Relaxed point defects in Ti2NbMo2ReRu (Pnma)

Each is one defect in a periodic cell, named by the atoms that it adds and removes. Nearby atoms may have rearranged, and its site needn't be the most stable one. Unless it was free, the lattice is the bulk crystal's, which may come from another functional.

One Ti vacancy (Mo32Nb16Re16Ru16Ti31), relaxed in r2SCAN:
111
Lattice="6.2637 -6.2673 0 12.5274 0 0 25.0547 0 22.0576" pbc="T T T"
Mo 8.619 -3.921 0.744
Mo 14.884 -3.919 0.741
Mo 2.357 -0.785 0.744
Mo 8.621 -0.786 0.741
Mo 11.739 -0.786 0.749
Mo 5.473 -3.92 0.761
Mo 11.736 -3.92 0.757
Mo 5.472 -0.787 0.757
Nb 13.305 -5.487 2.435
Nb 19.57 -5.484 2.439
Nb 7.043 -2.355 2.438
Ti 10.165 -2.358 2.448
Nb 13.308 -2.355 2.431
Ti 10.165 -5.487 2.458
Ti 16.429 -5.481 2.451
Ti 16.431 -2.353 2.455
Re 8.6 -3.923 3.988
Ru 11.721 -3.914 3.983
Re 14.864 -3.918 3.98
Ru 17.986 -3.927 4.004
Ru 5.457 -0.788 3.982
Re 8.609 -0.786 3.974
Ru 11.722 -0.785 3.966
Re 14.855 -0.787 3.991
Ti 13.299 -5.484 5.525
Ti 16.443 -5.508 5.508
Ti 22.687 -5.481 5.498
Ti 16.422 -2.354 5.494
Ti 19.568 -2.359 5.523
Ti 10.194 -2.318 5.509
Ti 13.272 -2.331 5.544
Ti 19.533 -5.528 5.568
Re 18.046 -3.958 7.116
Ru 14.868 -3.91 7.062
Ru 21.117 -3.924 7.068
Re 24.261 -3.922 7.072
Ru 14.842 -0.754 7.091
Re 17.99 -0.8 7.075
Ru 21.119 -0.786 7.068
Nb 16.475 -5.533 8.547
Ti 13.283 -2.313 8.533
Nb 22.736 -2.325 8.545
Re 19.526 -5.487 8.622
Nb 22.721 -5.481 8.601
Ti 25.844 -5.475 8.589
Nb 16.438 -2.367 8.604
Ti 19.579 -2.337 8.586
Mo 21.122 -3.938 10.234
Mo 18.028 -3.929 10.282
Mo 24.279 -3.896 10.278
Mo 27.412 -3.916 10.261
Mo 14.859 -0.777 10.261
Mo 18.019 -0.787 10.288
Mo 21.159 -0.791 10.266
Mo 24.299 -0.766 10.273
Mo 25.84 -2.349 11.746
Mo 19.574 -5.487 11.77
Mo 22.715 -5.483 11.764
Mo 25.841 -5.481 11.75
Mo 28.984 -5.482 11.763
Mo 16.454 -2.355 11.772
Mo 19.576 -2.357 11.752
Mo 22.724 -2.348 11.766
Nb 21.152 -3.916 13.446
Ti 24.288 -3.917 13.472
Nb 27.414 -3.919 13.458
Ti 30.553 -3.917 13.473
Ti 18.025 -0.784 13.476
Nb 21.15 -0.784 13.456
Ti 24.288 -0.785 13.465
Nb 27.416 -0.784 13.455
Ru 22.734 -5.483 14.989
Re 25.854 -5.485 14.979
Ru 28.998 -5.485 14.99
Re 32.118 -5.484 14.98
Re 19.592 -2.351 14.977
Ru 22.735 -2.351 14.991
Re 25.855 -2.35 14.976
Ru 28.999 -2.351 14.994
Ti 24.293 -3.918 16.529
Ti 30.557 -3.918 16.53
Ti 24.292 -0.784 16.528
Ti 30.556 -0.784 16.53
Ti 27.425 -3.918 16.554
Ti 33.689 -3.918 16.551
Ti 21.162 -0.785 16.554
Ti 27.424 -0.783 16.555
Re 28.986 -5.485 18.097
Ru 32.129 -5.485 18.085
Re 35.249 -5.485 18.097
Ru 38.393 -5.485 18.085
Ru 25.865 -2.351 18.084
Re 28.986 -2.352 18.098
Ru 32.129 -2.351 18.084
Re 35.25 -2.351 18.097
Ti 27.419 -3.919 19.61
Nb 30.545 -3.918 19.629
Ti 33.682 -3.919 19.61
Nb 36.808 -3.919 19.628
Nb 24.281 -0.785 19.628
Ti 27.42 -0.784 19.61
Nb 30.544 -0.785 19.628
Ti 33.682 -0.785 19.61
Mo 32.113 -5.485 21.312
Mo 35.229 -5.487 21.329
Mo 38.374 -5.487 21.312
Mo 41.493 -5.486 21.327
Mo 28.966 -2.352 21.33
Mo 32.111 -2.353 21.313
Mo 35.228 -2.353 21.326
Mo 38.377 -2.353 21.308

One Nb vacancy (Mo32Nb15Re16Ru16Ti32), relaxed in r2SCAN:
111
Lattice="6.2637 -6.2673 0 12.5274 0 0 25.0547 0 22.0576" pbc="T T T"
Mo 8.622 -3.92 0.746
Mo 14.885 -3.921 0.743
Mo 2.358 -0.786 0.747
Mo 8.622 -0.787 0.742
Mo 5.475 -3.921 0.759
Mo 11.737 -3.92 0.763
Mo 5.476 -0.786 0.751
Mo 11.738 -0.787 0.759
Nb 13.307 -5.486 2.438
Nb 19.572 -5.487 2.444
Nb 7.043 -2.356 2.438
Nb 13.304 -2.354 2.441
Ti 10.165 -5.482 2.469
Ti 16.431 -5.489 2.46
Ti 10.166 -2.356 2.465
Ti 16.427 -2.358 2.455
Re 8.599 -3.921 3.992
Ru 11.721 -3.929 4.005
Re 14.861 -3.922 3.982
Ru 17.983 -3.915 3.987
Ru 5.452 -0.786 3.972
Re 8.591 -0.788 3.98
Ru 11.722 -0.789 3.986
Re 14.871 -0.787 3.99
Ti 16.423 -5.488 5.506
Ti 19.565 -5.479 5.531
Ti 10.157 -2.363 5.508
Ti 13.3 -2.357 5.527
Ti 16.438 -2.338 5.511
Ti 13.273 -5.512 5.551
Ti 22.71 -5.525 5.566
Ti 19.521 -2.313 5.554
Re 24.222 -3.963 7.118
Ru 14.844 -3.911 7.065
Re 17.997 -3.916 7.077
Ru 21.123 -3.928 7.079
Re 11.748 -0.797 7.083
Ru 21.137 -0.788 7.064
Ru 14.885 -0.748 7.099
Ti 25.794 -5.524 8.539
Nb 16.492 -2.278 8.54
Ti 19.566 -2.337 8.542
Nb 16.441 -5.467 8.604
Ti 19.582 -5.481 8.586
Re 22.752 -5.489 8.622
Ti 13.32 -2.363 8.587
Nb 22.706 -2.352 8.603
Mo 21.174 -3.943 10.234
Mo 18.035 -3.891 10.278
Mo 24.282 -3.933 10.277
Mo 27.409 -3.904 10.255
Mo 14.898 -0.771 10.255
Mo 18.003 -0.757 10.277
Mo 21.122 -0.789 10.261
Mo 24.293 -0.785 10.288
Mo 19.584 -5.48 11.747
Mo 25.839 -5.478 11.746
Mo 22.722 -5.483 11.775
Mo 28.985 -5.477 11.763
Mo 22.723 -2.353 11.764
Mo 25.845 -2.352 11.751
Mo 16.457 -2.345 11.756
Mo 19.575 -2.346 11.751
Nb 21.151 -3.914 13.443
Nb 27.413 -0.782 13.45
Ti 24.29 -3.914 13.469
Nb 27.417 -3.916 13.453
Ti 30.555 -3.913 13.469
Ti 18.028 -0.782 13.463
Nb 21.152 -0.782 13.452
Ti 24.291 -0.781 13.473
Ru 22.735 -5.482 14.99
Re 25.856 -5.483 14.975
Ru 29 -5.482 14.99
Re 32.12 -5.482 14.976
Re 19.591 -2.348 14.976
Ru 22.735 -2.35 14.989
Re 25.856 -2.349 14.979
Ru 28.999 -2.348 14.988
Ti 24.292 -3.917 16.528
Ti 30.557 -3.916 16.528
Ti 33.69 -3.917 16.55
Ti 24.293 -0.783 16.529
Ti 30.556 -0.782 16.527
Ti 27.425 -3.916 16.552
Ti 21.161 -0.783 16.553
Ti 27.426 -0.782 16.553
Re 28.985 -5.484 18.098
Ru 32.129 -5.484 18.086
Re 35.25 -5.484 18.098
Ru 38.392 -5.484 18.085
Ru 25.865 -2.35 18.086
Re 28.986 -2.35 18.098
Ru 32.129 -2.351 18.085
Re 35.249 -2.351 18.098
Ti 27.419 -3.918 19.611
Nb 30.544 -3.919 19.629
Ti 33.683 -3.919 19.611
Nb 36.807 -3.918 19.63
Nb 24.28 -0.785 19.629
Ti 27.418 -0.784 19.611
Nb 30.544 -0.785 19.63
Ti 33.683 -0.785 19.61
Mo 32.112 -5.487 21.316
Mo 35.229 -5.486 21.333
Mo 38.377 -5.485 21.311
Mo 41.494 -5.487 21.331
Mo 28.965 -2.353 21.329
Mo 32.114 -2.354 21.312
Mo 35.23 -2.353 21.332
Mo 38.375 -2.352 21.316

One Mo vacancy (Mo31Nb16Re16Ru16Ti32), relaxed in r2SCAN:
111
Lattice="6.2637 -6.2673 0 12.5274 0 0 25.0547 0 22.0576" pbc="T T T"
Mo 5.473 -3.917 0.75
Mo 8.619 -3.917 0.735
Mo 14.883 -3.917 0.733
Mo 2.356 -0.784 0.735
Mo 8.619 -0.783 0.733
Mo 11.737 -0.783 0.75
Mo 11.737 -3.917 0.752
Mo 5.473 -0.783 0.752
Ti 10.167 -5.484 2.45
Nb 13.306 -5.484 2.431
Ti 16.431 -5.484 2.449
Nb 19.57 -5.484 2.431
Nb 7.042 -2.35 2.429
Nb 13.306 -2.35 2.429
Ti 10.168 -2.35 2.451
Ti 16.431 -2.35 2.451
Re 8.602 -3.917 3.965
Ru 11.722 -3.917 3.978
Re 14.866 -3.917 3.963
Ru 17.986 -3.917 3.974
Ru 5.458 -0.783 3.978
Re 8.602 -0.783 3.963
Ru 11.723 -0.783 3.974
Re 14.866 -0.783 3.965
Ti 13.299 -5.484 5.526
Ti 16.428 -5.484 5.504
Ti 19.557 -5.484 5.525
Ti 22.692 -5.484 5.506
Ti 16.428 -2.352 5.502
Ti 19.56 -2.351 5.526
Ti 10.164 -2.349 5.502
Ti 13.296 -2.349 5.526
Ru 14.853 -3.916 7.066
Re 18 -3.915 7.077
Ru 21.119 -3.918 7.066
Re 24.262 -3.918 7.081
Re 11.736 -0.786 7.077
Ru 14.856 -0.782 7.066
Re 17.998 -0.783 7.081
Ru 21.117 -0.785 7.066
Nb 16.436 -5.484 8.595
Ti 19.576 -5.484 8.582
Nb 22.699 -5.484 8.599
Ti 25.807 -5.484 8.583
Ti 13.3 -2.35 8.58
Ti 19.564 -2.35 8.58
Nb 22.701 -2.367 8.602
Nb 16.438 -2.333 8.602
Mo 18.019 -3.907 10.291
Mo 21.155 -3.937 10.313
Mo 24.257 -3.943 10.337
Mo 27.385 -3.91 10.274
Mo 14.891 -0.763 10.313
Mo 17.993 -0.757 10.337
Mo 21.122 -0.791 10.274
Mo 24.283 -0.794 10.291
Mo 19.572 -5.484 11.758
Mo 25.832 -5.484 11.759
Mo 28.976 -5.484 11.77
Mo 22.708 -2.355 11.777
Mo 25.827 -2.351 11.769
Mo 16.445 -2.346 11.777
Mo 19.563 -2.35 11.769
Nb 21.17 -3.948 13.433
Nb 27.433 -0.753 13.433
Ti 24.261 -3.94 13.474
Nb 27.401 -3.907 13.456
Ti 30.553 -3.909 13.476
Ti 17.997 -0.761 13.474
Nb 21.137 -0.794 13.456
Ti 24.29 -0.791 13.476
Ru 22.721 -5.484 15.015
Re 25.836 -5.484 14.97
Ru 28.992 -5.484 14.989
Re 32.123 -5.484 14.965
Re 19.589 -2.353 14.976
Ru 22.729 -2.36 14.985
Re 25.853 -2.347 14.976
Ru 28.993 -2.341 14.985
Ti 24.291 -3.913 16.53
Ti 27.421 -3.918 16.55
Ti 30.552 -3.919 16.524
Ti 21.157 -0.783 16.55
Ti 24.288 -0.782 16.524
Ti 30.554 -0.787 16.53
Ti 33.681 -3.913 16.552
Ti 27.417 -0.787 16.552
Re 28.982 -5.484 18.093
Ru 32.125 -5.484 18.078
Re 35.245 -5.484 18.103
Ru 38.389 -5.484 18.079
Ru 25.861 -2.35 18.081
Re 28.982 -2.35 18.092
Ru 32.125 -2.35 18.081
Re 35.245 -2.35 18.092
Ti 27.416 -3.917 19.604
Nb 30.541 -3.917 19.623
Ti 33.679 -3.917 19.607
Nb 36.805 -3.917 19.627
Nb 24.277 -0.783 19.623
Ti 27.415 -0.784 19.607
Nb 30.542 -0.784 19.627
Ti 33.68 -0.783 19.604
Mo 32.11 -5.484 21.304
Mo 35.227 -5.484 21.325
Mo 38.374 -5.484 21.305
Mo 41.491 -5.484 21.323
Mo 28.964 -2.35 21.322
Mo 32.11 -2.35 21.306
Mo 35.227 -2.35 21.322
Mo 38.374 -2.35 21.306

One Re vacancy (Mo32Nb16Re15Ru16Ti32), relaxed in r2SCAN:
111
Lattice="6.2637 -6.2673 0 12.5274 0 0 25.0547 0 22.0576" pbc="T T T"
Mo 5.473 -3.916 0.749
Mo 8.621 -3.916 0.731
Mo 11.739 -3.918 0.746
Mo 14.883 -3.918 0.729
Mo 2.358 -0.784 0.731
Mo 5.475 -0.783 0.746
Mo 8.62 -0.783 0.729
Mo 11.736 -0.784 0.749
Ti 10.168 -5.484 2.449
Nb 13.306 -5.484 2.431
Ti 16.43 -5.484 2.449
Nb 19.57 -5.484 2.429
Ti 10.167 -2.351 2.447
Nb 13.305 -2.351 2.43
Nb 7.042 -2.35 2.43
Ti 16.431 -2.35 2.447
Re 8.6 -3.917 3.958
Ru 11.72 -3.917 3.971
Re 14.864 -3.917 3.958
Ru 17.984 -3.917 3.971
Ru 5.457 -0.784 3.971
Re 8.601 -0.784 3.958
Ru 11.721 -0.784 3.971
Re 14.864 -0.783 3.958
Ti 13.293 -5.484 5.528
Ti 16.425 -5.484 5.503
Ti 19.557 -5.484 5.527
Ti 22.688 -5.484 5.504
Ti 13.293 -2.35 5.529
Ti 16.425 -2.35 5.505
Ti 19.557 -2.35 5.529
Ti 10.161 -2.35 5.505
Ru 14.851 -3.917 7.064
Re 17.995 -3.917 7.077
Ru 21.115 -3.917 7.064
Re 24.259 -3.917 7.076
Re 11.731 -0.783 7.077
Ru 14.852 -0.784 7.064
Re 17.995 -0.783 7.076
Ru 21.114 -0.783 7.064
Nb 16.434 -5.484 8.603
Ti 19.56 -5.484 8.581
Nb 22.701 -5.484 8.603
Ti 25.824 -5.484 8.582
Ti 13.296 -2.351 8.585
Nb 16.435 -2.351 8.604
Ti 19.56 -2.35 8.585
Nb 22.698 -2.35 8.604
Mo 18.007 -3.914 10.301
Mo 21.13 -3.914 10.286
Mo 24.271 -3.915 10.303
Mo 27.392 -3.916 10.285
Mo 14.866 -0.786 10.286
Mo 18.008 -0.786 10.303
Mo 21.129 -0.785 10.285
Mo 24.271 -0.787 10.301
Mo 19.565 -5.484 11.741
Mo 22.697 -5.484 11.79
Mo 25.826 -5.484 11.765
Mo 28.985 -5.484 11.792
Mo 19.56 -2.363 11.773
Mo 22.702 -2.353 11.797
Mo 16.438 -2.347 11.797
Mo 25.823 -2.337 11.773
Nb 21.101 -3.955 13.503
Ti 24.268 -3.91 13.472
Nb 27.408 -3.907 13.455
Ti 30.561 -3.944 13.513
Ti 18.005 -0.791 13.472
Nb 21.145 -0.794 13.455
Ti 24.297 -0.757 13.513
Nb 27.365 -0.746 13.503
Ru 22.728 -5.484 14.992
Re 25.848 -5.484 14.977
Ru 28.977 -5.484 15
Re 19.589 -2.351 14.984
Ru 28.996 -2.353 14.998
Ru 22.733 -2.347 14.998
Re 25.853 -2.35 14.984
Ti 24.287 -3.911 16.53
Ti 30.583 -3.947 16.503
Ti 33.67 -3.94 16.54
Ti 24.319 -0.754 16.503
Ti 27.406 -0.76 16.54
Ti 30.551 -0.789 16.53
Ti 27.429 -3.914 16.555
Ti 21.165 -0.786 16.555
Re 28.996 -5.484 18.085
Ru 32.133 -5.484 18.099
Re 35.243 -5.484 18.087
Ru 38.393 -5.484 18.079
Re 28.988 -2.353 18.083
Ru 32.13 -2.356 18.076
Ru 25.867 -2.344 18.076
Re 35.252 -2.348 18.083
Ti 27.42 -3.918 19.601
Nb 30.543 -3.915 19.622
Ti 33.686 -3.912 19.604
Nb 36.808 -3.917 19.62
Nb 24.279 -0.786 19.622
Ti 27.422 -0.789 19.604
Nb 30.544 -0.783 19.62
Ti 33.684 -0.783 19.601
Mo 32.11 -5.484 21.312
Mo 35.229 -5.484 21.318
Mo 38.376 -5.484 21.304
Mo 41.492 -5.484 21.319
Mo 28.966 -2.351 21.319
Mo 38.376 -2.35 21.301
Mo 32.112 -2.35 21.301
Mo 35.23 -2.349 21.319

One Ru vacancy (Mo32Nb16Re16Ru15Ti32), relaxed in r2SCAN:
111
Lattice="6.2637 -6.2673 0 12.5274 0 0 25.0547 0 22.0576" pbc="T T T"
Mo 5.47 -3.918 0.747
Mo 8.617 -3.916 0.731
Mo 11.735 -3.916 0.748
Mo 14.881 -3.918 0.73
Mo 2.353 -0.784 0.731
Mo 5.472 -0.784 0.748
Mo 8.618 -0.783 0.73
Mo 11.734 -0.783 0.747
Ti 10.166 -5.484 2.448
Nb 13.305 -5.484 2.43
Nb 19.568 -5.484 2.43
Nb 7.042 -2.35 2.428
Nb 13.305 -2.35 2.428
Ti 16.43 -2.351 2.449
Ti 10.167 -2.35 2.449
Ti 16.43 -5.484 2.45
Re 8.601 -3.917 3.958
Ru 11.722 -3.917 3.971
Re 14.865 -3.917 3.958
Ru 17.986 -3.917 3.971
Ru 5.458 -0.784 3.971
Re 8.601 -0.784 3.958
Ru 11.722 -0.784 3.971
Re 14.865 -0.783 3.958
Ti 13.295 -5.484 5.528
Ti 16.427 -5.484 5.503
Ti 19.56 -5.484 5.529
Ti 22.691 -5.484 5.503
Ti 10.164 -2.35 5.503
Ti 13.296 -2.35 5.531
Ti 16.427 -2.35 5.503
Ti 19.559 -2.35 5.531
Ru 14.855 -3.917 7.063
Re 17.999 -3.917 7.075
Ru 21.119 -3.916 7.064
Re 24.262 -3.917 7.076
Re 11.736 -0.783 7.075
Ru 14.855 -0.784 7.064
Re 17.999 -0.783 7.076
Ru 21.119 -0.783 7.063
Nb 16.441 -5.484 8.602
Ti 19.564 -5.484 8.583
Nb 22.704 -5.484 8.602
Ti 25.831 -5.484 8.583
Ti 13.302 -2.351 8.585
Nb 16.44 -2.353 8.603
Ti 19.565 -2.35 8.585
Nb 22.704 -2.348 8.603
Mo 18.021 -3.916 10.303
Mo 21.133 -3.914 10.284
Mo 24.285 -3.914 10.298
Mo 27.4 -3.916 10.285
Mo 14.87 -0.787 10.284
Mo 18.022 -0.786 10.298
Mo 21.137 -0.784 10.285
Mo 24.284 -0.785 10.303
Mo 19.582 -5.484 11.771
Mo 22.715 -5.484 11.752
Mo 25.827 -5.484 11.771
Mo 28.983 -5.484 11.782
Mo 19.578 -2.353 11.774
Mo 22.721 -2.358 11.789
Mo 16.458 -2.342 11.789
Mo 25.842 -2.347 11.774
Nb 21.181 -3.946 13.505
Ti 24.269 -3.934 13.51
Nb 27.408 -3.911 13.457
Ti 30.559 -3.914 13.475
Ti 18.005 -0.766 13.51
Nb 21.145 -0.79 13.457
Ti 24.296 -0.787 13.475
Nb 27.445 -0.755 13.505
Re 25.858 -5.484 14.986
Ru 28.992 -5.484 14.992
Re 32.115 -5.484 14.984
Re 25.848 -2.351 14.988
Ru 28.99 -2.365 14.998
Re 19.584 -2.349 14.988
Ru 22.726 -2.336 14.998
Ti 24.252 -3.943 16.494
Ti 30.551 -3.911 16.532
Ti 33.704 -3.94 16.534
Ti 24.288 -0.79 16.532
Ti 27.44 -0.76 16.534
Ti 30.515 -0.757 16.494
Ti 27.409 -3.913 16.559
Ti 21.146 -0.787 16.559
Re 28.976 -5.484 18.094
Ru 32.121 -5.484 18.082
Re 35.237 -5.484 18.11
Ru 38.38 -5.484 18.079
Ru 25.855 -2.352 18.079
Re 35.24 -2.354 18.091
Re 28.976 -2.346 18.091
Ru 32.119 -2.348 18.079
Ti 27.411 -3.917 19.602
Nb 30.536 -3.917 19.62
Ti 33.67 -3.913 19.601
Nb 36.804 -3.915 19.618
Nb 24.272 -0.784 19.62
Ti 27.406 -0.788 19.601
Nb 30.54 -0.785 19.618
Ti 33.674 -0.784 19.602
Mo 32.107 -5.484 21.303
Mo 35.226 -5.484 21.329
Mo 38.37 -5.484 21.304
Mo 41.488 -5.484 21.322
Mo 28.96 -2.35 21.32
Mo 35.224 -2.35 21.32
Mo 38.37 -2.351 21.303
Mo 32.106 -2.349 21.303
